Relaxed point defects in Sc5TiN6 (C2/m)

Each is one defect in a periodic cell, named by the atoms that it adds and removes. Nearby atoms may have rearranged, and its site needn't be the most stable one. Unless it was free, the lattice is the bulk crystal's, which may come from another functional.

O in place of one N atom (N35OSc30Ti6), relaxed in r2SCAN:
72
Lattice="0 9.4258 0 -8.1641 -4.7129 0.0016 -3.6302 0 10.2602" pbc="T T T"
Sc -5.443 3.144 0.003
Sc -0.002 3.149 0
N -7.237 -3.177 1.326
N -4.519 -1.527 1.32
N -7.325 0 1.327
N -1.863 0.007 1.32
N -4.509 1.524 1.315
N -7.23 3.192 1.315
N -1.781 3.2 1.325
N -4.593 4.714 1.315
N -1.78 6.225 1.327
Ti -0.959 4.805 2.485
Sc -6.329 -1.573 2.556
Ti -3.627 0.001 2.565
Sc -6.353 1.571 2.565
Sc -0.917 1.552 2.554
Sc -3.627 3.144 2.565
Sc -9.068 3.158 2.573
Ti -6.347 4.707 2.561
Sc -3.644 6.289 2.572
N -5.406 -0.007 3.823
N -8.197 1.512 3.809
N -2.735 1.535 3.82
N -5.469 3.187 3.817
N -8.115 4.722 3.822
N -2.655 4.712 3.809
N -5.475 6.246 3.822
N -2.75 7.903 3.817
O -8.166 -1.57 3.852
Sc -4.535 -1.568 5.135
Sc -9.977 1.566 5.129
Sc -4.536 1.566 5.13
Sc -7.257 3.142 5.134
Sc -4.534 4.711 5.131
Sc -1.817 9.424 5.135
Sc -7.242 0.011 5.153
Sc -1.831 3.142 5.151
Sc -7.24 6.245 5.161
N -9.046 -3.178 6.432
N -6.333 -1.532 6.433
N -9.113 -0.009 6.427
N -3.681 0 6.444
N -6.331 1.521 6.432
N -9.046 3.185 6.444
N -3.596 3.184 6.432
N -6.4 4.712 6.437
N -3.601 6.235 6.442
Sc -10.887 -3.144 7.699
Sc -8.164 -1.574 7.699
Ti -5.436 -0.001 7.709
Sc -8.166 1.569 7.696
Sc -5.442 3.138 7.692
Ti -8.171 4.703 7.708
Ti -2.728 4.716 7.702
Sc -5.441 6.283 7.699
Sc -2.721 7.855 7.692
N -10.007 1.521 8.947
N -4.564 1.524 8.946
N -7.284 3.187 8.946
N -9.924 4.714 8.947
N -4.482 4.713 8.942
N -4.564 7.901 8.949
N -10.007 -1.525 8.95
N -7.206 0 8.953
N -7.283 6.239 8.953
Sc -11.785 1.577 10.245
Sc -6.363 4.708 10.244
Sc -11.793 -4.712 10.261
Sc -6.354 -1.565 10.258
Sc -9.069 0.001 10.257
Sc -6.355 1.567 10.257
Sc -9.073 6.281 10.259

One N vacancy (N35Sc30Ti6), relaxed in r2SCAN:
71
Lattice="0 9.4258 0 -8.1641 -4.7129 0.0016 -3.6302 0 10.2602" pbc="T T T"
Sc -8.165 -1.565 0.009
Sc -5.443 3.145 0.007
N -7.235 -3.179 1.328
N -4.526 -1.529 1.318
N -7.326 -0.002 1.331
N -1.859 0.012 1.319
N -4.51 1.525 1.316
N -7.23 3.191 1.316
N -1.777 3.2 1.329
N -4.593 4.714 1.314
N -1.785 6.233 1.321
Sc -6.292 -1.571 2.528
Sc -0.937 1.52 2.526
Ti -0.967 4.82 2.472
Ti -3.628 0.005 2.574
Sc -6.355 1.567 2.567
Sc -3.622 3.145 2.567
Sc -9.069 3.154 2.571
Ti -6.352 4.714 2.563
Sc -3.64 6.288 2.571
N -5.401 -0.004 3.823
N -8.197 1.509 3.81
N -2.739 1.532 3.82
N -5.469 3.186 3.819
N -8.112 4.723 3.821
N -2.655 4.709 3.811
N -5.477 6.245 3.821
N -2.751 7.904 3.814
Sc -9.977 -4.71 5.135
Sc -4.541 -1.569 5.133
Sc -9.973 1.559 5.13
Sc -4.535 1.564 5.127
Sc -7.258 3.14 5.132
Sc -4.533 4.711 5.129
Sc -7.224 0.04 5.18
Sc -1.866 3.139 5.178
Sc -7.221 6.214 5.192
N -9.048 -3.178 6.433
N -6.333 -1.534 6.434
N -9.114 -0.007 6.431
N -3.681 -0.001 6.445
N -6.333 1.521 6.431
N -9.046 3.184 6.443
N -3.594 3.184 6.432
N -6.397 4.71 6.438
N -3.6 6.234 6.443
Sc -10.888 -3.148 7.705
Sc -8.165 -1.574 7.691
Ti -5.432 -0.003 7.713
Sc -8.169 1.573 7.701
Sc -5.441 3.138 7.698
Ti -8.172 4.701 7.714
Ti -2.728 4.719 7.708
Sc -5.437 6.284 7.705
Sc -2.721 7.854 7.688
N -10.006 1.522 8.949
N -4.563 1.524 8.948
N -7.284 3.185 8.95
N -9.925 4.713 8.947
N -4.483 4.712 8.945
N -4.563 7.901 8.949
N -10.008 -1.524 8.95
N -7.207 0 8.953
N -7.284 6.239 8.951
Sc -11.786 1.58 10.242
Sc -6.364 4.71 10.241
Sc -6.356 -1.561 10.253
Sc -9.067 0.005 10.251
Sc -6.359 1.569 10.25
Sc -11.789 4.711 10.255
Sc -9.071 6.278 10.253

One interstitial He atom (HeN30Sc25Ti5), relaxed in r2SCAN with the lattice free:
61
Lattice="7.278 0.0021 -5.1429 0.0002 9.4516 -0.0037 13.6459 23.6292 -0.0106" pbc="T T T"
Sc 18.181 25.182 -5.152
Sc 18.181 18.892 -5.147
He 11.832 17.285 -4.53
N 8.2 7.903 -3.853
N 13.591 14.161 -3.854
N 13.66 20.42 -3.854
N 16.39 22.083 -3.854
N 19.042 23.613 -3.855
N 5.479 3.184 -3.828
N 8.114 4.706 -3.833
N 5.477 6.237 -3.845
N 10.797 9.485 -3.803
N 8.199 10.969 -3.836
N 10.929 12.631 -3.835
N 10.907 15.602 -3.791
N 13.754 17.381 -3.793
N 16.321 18.888 -3.838
N 16.4 25.143 -3.845
Ti 6.365 4.697 -2.596
Sc 6.358 7.86 -2.592
Ti 9.102 9.463 -2.594
Sc 6.363 11.017 -2.588
Sc 9.082 12.584 -2.58
Ti 11.779 14.157 -2.595
Sc 9.085 15.733 -2.583
Ti 14.558 18.858 -2.602
Sc 11.813 20.462 -2.586
Sc 14.534 22.036 -2.596
Sc 14.555 25.186 -2.589
Sc 17.281 26.759 -2.587
Sc 17.275 29.92 -2.597
Ti 17.294 33.039 -2.608
Sc 11.816 17.311 -2.518
N 4.499 7.934 -1.432
N 7.312 9.44 -1.321
N 4.525 10.967 -1.321
N 7.245 12.631 -1.331
N 4.6 14.161 -1.323
N 7.239 15.688 -1.324
N 9.98 17.354 -1.324
N 9.965 20.417 -1.332
N 12.696 22.077 -1.336
N 10.048 23.606 -1.332
N 15.495 23.605 -1.33
N 12.697 25.152 -1.327
N 15.44 26.809 -1.329
N 12.772 28.328 -1.331
N 15.43 29.882 -1.328
Sc 2.714 4.706 -0.003
Sc 2.65 7.877 -0.042
Sc 5.491 9.487 -0.045
Sc 2.717 11.009 -0.007
Sc 5.451 12.583 -0.016
Sc 5.482 15.657 -0.037
Sc 8.187 17.318 -0.011
Sc 8.185 20.464 -0.017
Sc 10.909 22.034 -0.025
Sc 8.19 23.608 -0.019
Sc 13.619 23.616 -0.021
Sc 13.639 26.764 -0.012
Sc 13.63 29.901 -0.022

One interstitial F atom (FN36Sc30Ti6), relaxed in r2SCAN with the lattice free:
73
Lattice="8.2052 4.7385 0.0015 8.2081 -4.7435 0.0099 3.64 0.008 -10.3141" pbc="T T T"
Sc 6.368 -1.544 -10.308
Sc 11.833 1.596 -10.306
N 12.776 -3.186 -8.992
N 10.042 -1.502 -8.984
N 15.492 -1.509 -9.029
N 7.217 0.024 -8.999
N 12.688 0.025 -8.993
N 18.175 0.041 -9.029
N 10.049 1.545 -9.016
N 15.493 1.583 -9.014
N 12.777 3.237 -8.995
Sc 13.649 -1.557 -7.751
Ti 5.448 0.021 -7.754
Ti 10.928 0.01 -7.761
Ti 16.424 -0.026 -7.763
Sc 8.18 1.61 -7.774
Sc 10.923 3.184 -7.772
Sc 10.931 -3.124 -7.747
Sc 8.187 -1.559 -7.739
Sc 13.665 1.603 -7.74
N 9.039 3.292 -6.781
N 9.094 -3.178 -6.468
N 6.341 -1.509 -6.49
N 11.813 -1.514 -6.485
N 3.677 0.031 -6.481
N 9.16 0.023 -6.477
N 14.609 0.018 -6.474
N 6.345 1.577 -6.472
N 11.799 1.551 -6.47
Sc 10.071 -4.667 -5.204
Sc 7.271 -3.128 -5.15
Sc 12.758 -3.139 -5.157
Sc 10.017 -1.569 -5.161
Sc 15.41 -1.532 -5.205
Sc 7.268 0.008 -5.15
Sc 12.748 0.019 -5.162
Sc 10.052 1.489 -5.188
Sc 4.562 -1.552 -5.149
F 9.114 3.154 -4.558
N 10.948 -3.187 -3.858
N 13.692 -1.522 -3.86
N 10.885 0.016 -3.857
N 8.217 -1.525 -3.832
N 5.411 0.026 -3.836
N 13.685 1.558 -3.831
N 16.196 0.189 -3.732
N 8.143 1.321 -3.715
N 11.19 3.27 -3.719
Sc 9.103 -3.128 -2.567
Sc 6.37 -1.561 -2.561
Sc 11.839 -1.561 -2.571
Ti 3.657 -0.034 -2.612
Ti 9.039 0.024 -2.601
Ti 14.614 0.069 -2.607
Sc 6.357 1.591 -2.57
Sc 11.858 1.594 -2.562
Sc 9.105 3.177 -2.523
N 7.249 -3.17 -1.301
N 4.539 -1.512 -1.3
N 10.001 -1.54 -1.301
N 1.854 0.008 -1.322
N 7.327 0 -1.299
N 12.781 0.017 -1.306
N 4.533 1.577 -1.309
N 9.983 1.568 -1.316
N 7.271 3.224 -1.321
Sc 8.189 -4.715 0.009
Sc 5.45 -3.144 0.003
Sc 10.933 -3.149 -0.007
Sc 8.198 -1.561 -0.003
Sc 13.666 -1.549 -0.026
Sc 5.461 0.024 -0.001
Sc 10.922 0.02 -0.006

One interstitial O atom (N36OSc30Ti6), relaxed in r2SCAN with the lattice free:
73
Lattice="0.0027 -9.4819 0.0088 -8.2098 -4.7386 0.0007 3.6445 0.0085 -10.3211" pbc="T T T"
Sc 0.897 -10.988 -10.307
Sc -4.54 -7.914 -10.292
Sc 0.885 -4.744 -10.294
N -3.619 -12.685 -8.983
N -0.876 -11.01 -9.003
N -3.69 -9.479 -8.996
N 1.771 -9.476 -8.996
N -0.89 -7.939 -9.003
N -3.627 -6.274 -9.007
N 1.842 -6.277 -9.007
N -0.968 -4.733 -9.001
N 1.886 -3.264 -8.658
Sc -5.469 -12.631 -7.737
Sc -2.741 -11.056 -7.734
Ti 0.007 -9.475 -7.721
Sc -2.728 -7.897 -7.733
Sc -5.463 -6.317 -7.707
Sc -0.003 -6.325 -7.738
Ti -2.734 -4.734 -7.737
Ti 2.713 -4.689 -7.721
Sc -0.005 -3.158 -7.707
N -4.564 -11.045 -6.454
N -1.762 -9.479 -6.485
N 0.884 -7.954 -6.5
N -1.85 -6.268 -6.488
N -4.499 -4.733 -6.485
N -1.856 -3.21 -6.478
N 0.868 -1.51 -6.472
N -4.56 -7.944 -6.444
N 0.948 -4.764 -6.442
Sc -6.373 -11.055 -5.166
Sc -0.911 -11.052 -5.159
Sc -3.638 -9.482 -5.157
Sc -0.913 -7.904 -5.164
Sc -3.65 -6.315 -5.155
Sc -0.907 -4.746 -5.161
Sc -3.649 -3.166 -5.168
Sc 1.824 -0.003 -5.169
Sc -6.382 -7.917 -5.133
N -5.47 -12.686 -3.871
N -5.492 -9.479 -3.865
N -0.036 -9.461 -3.873
N -2.717 -7.918 -3.868
N -5.462 -6.303 -3.873
N 0.036 -6.299 -3.868
N -2.701 -11.02 -3.838
N -2.787 -4.734 -3.842
N 0.022 -3.208 -3.844
Sc -4.579 -11.053 -2.601
Ti -1.765 -9.494 -2.556
Sc -4.556 -7.902 -2.592
Sc 0.915 -7.902 -2.602
Sc -7.279 -6.308 -2.603
Sc -1.82 -6.343 -2.598
Ti -4.57 -4.688 -2.555
Sc -1.825 -3.156 -2.582
Ti 0.871 -4.782 -2.546
N -3.947 -3.253 -1.469
N -0.843 -1.27 -1.47
N -0.685 -4.945 -1.446
N -6.399 -11.02 -1.325
N -3.601 -9.477 -1.316
N -6.411 -7.944 -1.311
N -0.936 -7.932 -1.323
N -3.669 -6.275 -1.312
N -6.342 -4.749 -1.329
O -1.835 -3.137 -0.6
Sc -8.196 -14.204 -0.008
Sc -5.491 -12.651 -0.008
Sc -8.195 -11.074 -0.007
Sc -5.467 -9.482 0.002
Sc -2.733 -7.895 0.001
Sc -5.478 -6.32 -0.005

One interstitial H atom (HN36Sc30Ti6), relaxed in r2SCAN with the lattice free:
73
Lattice="0.0052 -9.4332 -0.0133 -8.1728 -4.7121 -0.0156 3.622 -0.0165 -10.2859" pbc="T T T"
Sc 0.906 -11.015 -10.297
Sc 0.89 -7.861 -10.267
Sc -4.525 -4.734 -10.268
N -3.606 -12.634 -9.001
N -0.884 -10.974 -8.999
N -3.689 -9.444 -9.001
N 1.757 -9.446 -8.978
N -0.887 -7.923 -8.985
N -3.609 -6.258 -8.99
N 1.836 -6.254 -8.985
N -0.969 -4.732 -8.987
N 1.837 -3.209 -8.986
Sc -2.726 -11.018 -7.75
Ti 2.7 -4.741 -7.759
Ti 0.003 -9.44 -7.745
Sc -2.727 -7.873 -7.741
Sc 2.719 -7.877 -7.732
Sc -0.011 -6.304 -7.724
Ti -2.72 -4.735 -7.741
Sc -0.003 -3.171 -7.744
Sc 2.72 -1.589 -7.722
N -4.577 -10.972 -6.496
N -1.777 -9.459 -6.47
N -4.575 -7.908 -6.484
N 0.875 -7.925 -6.475
N -1.849 -6.259 -6.476
N -4.496 -4.729 -6.476
N 0.951 -4.734 -6.477
N -1.839 -3.205 -6.48
N 0.885 -1.55 -6.47
Sc -3.719 -9.41 -5.24
Sc -3.634 -6.291 -5.165
Sc 1.802 -6.303 -5.164
Sc -6.359 -4.724 -5.163
Sc -0.908 -4.74 -5.164
Sc -3.65 -3.182 -5.195
Sc 1.811 -3.164 -5.157
Sc -0.849 -1.63 -5.226
Sc -0.921 -7.898 -5.148
H -2.236 -10.161 -4.099
N -5.418 -12.621 -3.861
N -2.738 -11.04 -3.891
N -5.5 -9.437 -3.862
N -0.057 -9.447 -3.835
N -2.698 -7.923 -3.834
N 0.025 -6.254 -3.84
N -5.423 -6.246 -3.848
N -2.774 -4.717 -3.847
N 0.025 -3.197 -3.844
Sc -7.24 -12.573 -2.61
Sc -4.559 -11.005 -2.589
Ti -7.261 -9.428 -2.6
Sc -4.532 -7.859 -2.595
Sc -1.819 -6.272 -2.596
Ti -4.541 -4.72 -2.585
Sc -1.802 -3.165 -2.575
Sc 0.909 -1.57 -2.581
Ti -1.747 -9.324 -2.404
N -6.373 -10.958 -1.347
N -3.553 -9.421 -1.331
N -6.38 -7.908 -1.342
N -0.928 -7.908 -1.318
N -3.658 -6.237 -1.336
N -6.294 -4.714 -1.335
N -0.853 -4.715 -1.333
N -3.653 -3.182 -1.34
N -0.933 -1.503 -1.317
Sc -8.161 -10.991 -0.026
Sc -5.446 -9.429 -0.021
Sc -8.163 -7.862 -0.023
Sc -5.444 -6.283 -0.024
Sc -2.724 -4.714 -0.021
Sc -5.444 -3.145 -0.016

One interstitial B atom (BN36Sc30Ti6), relaxed in r2SCAN with the lattice free:
73
Lattice="0.0433 9.4999 -0.0311 8.1631 -4.7124 0.0013 3.6553 0.0505 -10.2793" pbc="T T T"
Sc 9.099 0.029 -10.267
Sc 6.379 1.594 -10.266
Sc 3.678 3.204 -10.272
Sc 6.377 4.771 -10.263
Sc 3.689 6.324 -10.266
Sc 9.162 6.377 -10.3
Sc 3.696 9.538 -10.296
Sc 9.094 3.138 -10.138
N 10.041 -1.499 -8.972
N 7.233 0.031 -8.958
N 4.588 1.558 -8.97
N 10.053 1.578 -8.953
N 7.317 3.247 -8.954
N 4.551 4.788 -8.986
N 9.992 4.791 -8.979
N 7.358 6.313 -9.015
N 4.608 7.987 -9.01
Sc 8.199 -1.537 -7.73
Ti 5.477 0.015 -7.718
Sc 2.755 1.6 -7.715
Sc 8.199 1.613 -7.686
Sc 5.484 3.195 -7.698
Ti 2.759 4.773 -7.713
Ti 8.225 4.796 -7.712
Sc 5.503 6.363 -7.731
Sc 2.788 7.934 -7.709
N 9.079 -3.163 -6.473
N 6.353 -1.492 -6.477
N 9.167 0.048 -6.466
N 9.092 3.257 -6.455
N 6.455 4.79 -6.462
N 3.666 6.302 -6.462
N 3.712 0.032 -6.45
N 6.362 1.594 -6.428
N 3.665 3.23 -6.429
Sc 7.312 -3.061 -5.212
Sc 7.303 0.046 -5.164
Sc 4.549 1.56 -5.164
Sc 1.857 3.193 -5.168
Sc 4.581 4.79 -5.155
Sc 1.867 6.343 -5.155
Sc 4.595 7.95 -5.174
Sc 1.889 9.511 -5.173
Sc 7.322 3.217 -5.147
N 8.238 4.844 -3.897
N 5.539 6.401 -3.9
N 8.242 -1.462 -3.845
N 5.418 0.02 -3.84
N 2.777 1.547 -3.84
N 8.23 1.575 -3.83
N 2.714 4.757 -3.833
N 2.792 7.951 -3.84
N 5.565 3.321 -3.596
Ti 6.646 5.207 -2.782
Sc 6.393 -1.493 -2.584
Sc 6.385 1.463 -2.58
Sc 0.976 1.635 -2.587
Sc 3.543 3.104 -2.578
Ti 0.954 4.764 -2.606
Sc 3.678 6.346 -2.606
Sc 0.961 7.916 -2.607
Ti 3.635 -0.015 -2.537
B 5.735 3.616 -2.091
N 7.079 3.293 -1.427
N 4.785 4.62 -1.427
N 7.291 -3.111 -1.313
N 4.521 -1.556 -1.314
N 1.86 -0.019 -1.312
N 7.337 0.025 -1.304
N 4.495 1.475 -1.296
N 1.821 3.208 -1.305
N 1.83 6.282 -1.339
Sc 2.758 7.891 -0.03

One interstitial C atom (CN36Sc30Ti6), relaxed in r2SCAN with the lattice free:
73
Lattice="8.2054 4.7901 0.0639 8.1608 -4.7128 0.0013 3.5957 -0.0509 -10.2986" pbc="T T T"
Sc 11.89 -1.407 -10.14
N 7.199 -0.034 -8.981
N 18.113 0.026 -8.951
N 10.004 1.525 -8.953
N 12.773 -3.215 -8.895
N 10.013 -1.478 -8.887
N 15.463 -1.528 -8.946
N 12.699 0.073 -8.88
N 15.478 1.555 -8.936
N 12.753 3.224 -8.931
Sc 10.881 -3.166 -7.715
Sc 8.16 -1.605 -7.718
Sc 13.635 -1.573 -7.673
Ti 5.425 -0.006 -7.737
Ti 10.868 -0.002 -7.669
Ti 16.352 0.01 -7.682
Sc 8.174 1.564 -7.705
Sc 13.637 1.605 -7.676
Sc 10.904 3.161 -7.681
N 9.035 -3.231 -6.476
N 6.327 -1.562 -6.458
N 3.673 -0.043 -6.492
N 6.333 1.493 -6.453
N 9.07 3.191 -6.452
N 11.757 -1.538 -6.446
N 9.127 -0.008 -6.433
N 14.598 0.01 -6.443
N 11.765 1.541 -6.437
Sc 9.972 -1.589 -5.125
Sc 7.261 -0.031 -5.136
Sc 12.7 0.002 -5.128
Sc 4.535 1.536 -5.133
Sc 9.988 1.568 -5.116
Sc 15.444 1.576 -5.1
Sc 7.283 3.138 -5.129
Sc 12.736 3.167 -5.092
Sc 9.993 4.736 -5.097
N 13.592 -1.62 -3.889
N 16.324 -0.041 -3.885
N 13.592 1.535 -3.891
N 10.897 -3.229 -3.822
N 8.187 -1.56 -3.804
N 5.384 -0.044 -3.822
N 10.835 0.002 -3.806
N 8.211 1.516 -3.808
N 10.947 3.226 -3.775
Ti 14.461 -0.111 -2.653
Sc 9.068 -3.163 -2.569
Sc 6.356 -1.594 -2.57
Ti 3.627 -0.027 -2.589
Sc 6.373 1.555 -2.551
Sc 11.788 -1.574 -2.55
Ti 9.101 0.024 -2.523
Sc 11.826 1.592 -2.546
Sc 9.093 3.171 -2.541
C 6.996 -3.618 -1.665
N 4.535 -1.554 -1.315
N 10.004 -1.467 -1.284
N 1.856 -0.009 -1.319
N 12.698 -0.032 -1.296
N 7.358 0.062 -1.283
N 4.519 1.512 -1.303
N 9.991 1.569 -1.291
N 7.255 3.115 -1.293
N 7.501 -2.749 -0.898
Sc 2.743 -1.566 -0.011
Sc 5.476 0.019 0.019
Sc 10.969 0.059 0.025
Sc 2.749 1.585 0.013
Sc 13.652 1.618 0.043
Sc 8.198 1.654 0.025
Sc 5.481 3.179 0.017
Sc 8.214 4.778 0.053
